Relaxed structures: P-4m2 AlInP2(100) [zincblende (110)] on Fm-3m NaCl(100)

2 cells of AlInP2(100) on 3 of NaCl(100), with [010] along [011]; the film is strained by +3.5% and −1.8% in the plane and −0.9% along its normal. The learned potential PET-MAD placed the film on the substrate, for up to three pairs of terminations. DFT then relaxed up to 6 Å on each side of the interface, with the rest of the substrate held and the rest of the film rigid, and the same atoms of each slab alone.

The interface (10 Al, 21 Cl, 10 In, 21 Na and 20 P atoms), relaxed in r2SCAN+rVV10:
82
Lattice="3.9255 0 0 0 11.7764 0 0 0 51.2" pbc="T T F"
Cl 1.966 1.96 6.82
Cl 1.966 5.886 6.82
Cl 1.966 9.811 6.82
Na 0.003 -0.001 6.926
Na 0.003 3.925 6.926
Na 0.003 7.85 6.926
Na 1.974 1.968 9.633
Na 1.974 5.893 9.633
Na 1.974 9.819 9.633
Cl 0.003 -0.001 9.665
Cl 0.003 3.925 9.665
Cl 0.003 7.85 9.665
Na 0 0 12.432
Cl 1.963 1.963 12.432
Na 0 3.925 12.432
Cl 1.963 5.888 12.432
Na 0 7.851 12.432
Cl 1.963 9.814 12.432
Cl 0 0 15.208
Na 1.963 1.963 15.208
Cl 0 3.925 15.208
Na 1.963 5.888 15.208
Cl 0 7.851 15.208
Na 1.963 9.814 15.208
Na 0 0 17.983
Cl 1.963 1.963 17.983
Na 0 3.925 17.983
Cl 1.963 5.888 17.983
Na 0 7.851 17.983
Cl 1.963 9.814 17.983
Cl 0 7.787 20.681
Na 1.963 9.807 20.679
Cl 0.001 0.027 20.796
Na 1.963 1.884 20.753
Na 1.963 5.883 20.829
Cl 0 3.836 20.954
Cl 1.963 9.661 23.265
Na 0 7.854 23.486
Cl 1.963 5.968 23.611
Na 0 4.157 23.747
Na 0.001 11.225 24.1
Cl 1.964 1.303 24.528
P 0.001 3.498 26.437
P 0.001 9.241 26.372
Al 1.963 2.248 26.654
Al 1.963 8.182 27.053
In 0.001 10.831 28.433
P 1.963 0.654 28.456
In 0.001 4.903 28.484
P 1.963 6.498 28.639
Al 1.963 1.966 30.489
P 0.001 3.328 30.496
P 0.001 9.262 30.472
Al 1.963 7.902 30.556
P 1.963 0.646 32.49
In 3.924 4.92 32.49
P 1.963 6.534 32.49
In 3.924 10.808 32.49
Al 1.964 1.98 34.471
P 0.002 3.325 34.471
Al 1.964 7.868 34.471
P 0.002 9.214 34.471
P 1.963 0.646 36.452
In 3.924 4.92 36.451
P 1.963 6.534 36.452
In 3.924 10.808 36.451
Al 1.964 1.98 38.432
P 0.002 3.325 38.433
Al 1.964 7.868 38.432
P 0.002 9.214 38.433
P 1.969 0.675 40.427
In 0.005 4.939 40.377
P 1.969 6.563 40.427
In 0.005 10.827 40.377
P 0.01 3.354 42.407
P 0.01 9.242 42.407
Al 1.973 2.005 42.45
Al 1.973 7.894 42.45
In 0.006 5.352 43.909
In 0.006 11.24 43.909
P 1.971 0.828 44.507
P 1.971 6.716 44.507

The strained slab of P-4m2 AlInP2(100) [zincblende (110)] alone (10 Al, 10 In and 20 P atoms), relaxed in r2SCAN+rVV10:
40
Lattice="3.9255 0 0 0 11.7764 0 0 0 32" pbc="T T F"
P 3.922 3.317 6.886
P 3.922 9.206 6.886
Al 1.959 2.258 7.582
Al 1.959 8.147 7.582
In 3.922 4.797 8.98
In 3.922 10.685 8.98
P 1.959 0.512 9.146
P 1.959 6.4 9.145
Al 1.957 1.883 11.115
P 3.92 3.251 11.051
Al 1.957 7.771 11.115
P 3.919 9.139 11.051
P 1.954 0.535 13.07
In 3.915 4.809 13.069
P 1.954 6.423 13.07
In 3.915 10.697 13.069
Al 1.954 1.869 15.05
P 3.918 3.215 15.051
Al 1.954 7.757 15.05
P 3.918 9.103 15.051
P 1.954 0.535 17.032
In 3.915 4.809 17.031
P 1.954 6.423 17.032
In 3.915 10.697 17.031
Al 1.954 1.869 19.012
P 3.918 3.215 19.012
Al 1.954 7.757 19.012
P 3.918 9.103 19.012
P 1.959 0.564 21.006
In 3.921 4.828 20.957
P 1.959 6.452 21.006
In 3.921 10.716 20.957
Al 1.964 1.895 23.03
P 0.001 3.243 22.986
Al 1.964 7.783 23.03
P 0.001 9.132 22.986
In 3.922 5.241 24.489
In 3.922 11.129 24.489
P 1.962 0.718 25.087
P 1.962 6.606 25.087

The interface (10 Al, 21 Cl, 10 In, 21 Na and 20 P atoms), relaxed in r2SCAN+rVV10:
82
Lattice="3.9255 0 0 0 11.7764 0 0 0 51.2" pbc="T T F"
Cl 1.966 1.96 6.787
Cl 1.966 5.886 6.787
Cl 1.966 9.811 6.787
Na 0.003 -0.001 6.893
Na 0.003 3.925 6.893
Na 0.003 7.85 6.893
Cl 0.003 -0.001 9.632
Na 1.974 1.968 9.601
Cl 0.003 3.925 9.632
Na 1.974 5.893 9.601
Cl 0.003 7.85 9.632
Na 1.974 9.819 9.601
Na 0 0 12.399
Cl 1.963 1.963 12.399
Na 0 3.925 12.399
Cl 1.963 5.888 12.399
Na 0 7.851 12.399
Cl 1.963 9.814 12.399
Cl 0 0 15.175
Na 1.963 1.963 15.175
Cl 0 3.925 15.175
Na 1.963 5.888 15.175
Cl 0 7.851 15.175
Na 1.963 9.814 15.175
Na 0 0 17.95
Cl 1.963 1.963 17.95
Na 0 3.925 17.95
Cl 1.963 5.888 17.95
Na 0 7.851 17.95
Cl 1.963 9.814 17.95
Na 1.962 1.973 20.651
Cl 3.925 3.953 20.662
Cl 3.925 11.722 20.736
Na 1.962 5.875 20.769
Na 1.962 9.821 20.766
Cl 3.925 7.886 20.89
Cl 1.962 2.003 23.29
Na 3.925 3.816 23.422
Na 3.924 0.159 23.495
Cl 1.962 5.734 23.575
Na 3.925 7.847 23.705
Cl 1.961 9.965 24.045
P 3.923 0.986 26.3
P 3.921 7.019 26.414
In 1.96 11.281 26.638
In 1.958 5.581 26.746
Al 3.922 2.209 28.301
P 1.959 3.59 28.292
Al 3.921 8.16 28.449
P 1.959 9.499 28.412
In 1.959 5.172 30.343
P 3.921 0.961 30.364
P 3.922 6.79 30.402
In 1.959 11.124 30.377
Al 3.921 2.271 32.351
P 1.959 3.617 32.351
Al 3.921 8.159 32.351
P 1.959 9.505 32.351
P 3.921 0.937 34.332
In 1.957 5.211 34.331
P 3.921 6.825 34.332
In 1.957 11.099 34.331
Al 3.921 2.271 36.312
P 1.959 3.617 36.313
Al 3.921 8.159 36.312
P 1.959 9.505 36.313
P 3.921 0.937 38.294
In 1.957 5.211 38.293
P 3.921 6.825 38.294
In 1.957 11.099 38.293
Al 0 2.289 40.246
Al 0 8.177 40.246
P 1.964 3.65 40.305
P 1.964 9.538 40.305
P 0.006 0.915 42.207
P 0.006 6.803 42.207
In 1.969 5.205 42.37
In 1.969 11.094 42.37
Al 0.001 2.656 43.773
Al 0.001 8.544 43.773
P 1.966 3.715 44.453
P 1.966 9.603 44.453

The strained slab of P-4m2 AlInP2(100) [zincblende (110)] alone (10 Al, 10 In and 20 P atoms), relaxed in r2SCAN+rVV10:
40
Lattice="3.9255 0 0 0 11.7764 0 0 0 32" pbc="T T F"
P 3.918 1.114 6.905
P 3.918 7.002 6.905
In 1.955 5.627 7.491
In 1.955 11.515 7.491
Al 3.918 2.276 8.964
P 1.955 3.636 9.007
Al 3.918 8.164 8.964
P 1.955 9.524 9.007
P 3.917 0.962 10.998
In 1.954 5.23 11.026
P 3.917 6.85 10.998
In 1.954 11.118 11.026
Al 3.915 2.277 12.988
P 1.953 3.623 12.988
Al 3.915 8.165 12.988
P 1.953 9.511 12.988
P 3.914 0.943 14.969
In 1.95 5.217 14.968
P 3.914 6.831 14.969
In 1.95 11.105 14.968
Al 3.915 2.277 16.95
P 1.953 3.623 16.95
Al 3.915 8.165 16.95
P 1.953 9.511 16.95
P 3.914 0.943 18.931
In 1.95 5.217 18.93
P 3.914 6.831 18.931
In 1.95 11.105 18.93
Al 3.919 2.295 20.883
P 1.957 3.655 20.942
Al 3.919 8.183 20.883
P 1.957 9.544 20.942
P 3.924 0.921 22.844
P 3.924 6.809 22.844
In 1.963 5.212 23.007
In 1.963 11.1 23.007
Al 3.92 2.662 24.41
Al 3.92 8.55 24.41
P 1.959 3.721 25.09
P 1.959 9.609 25.09
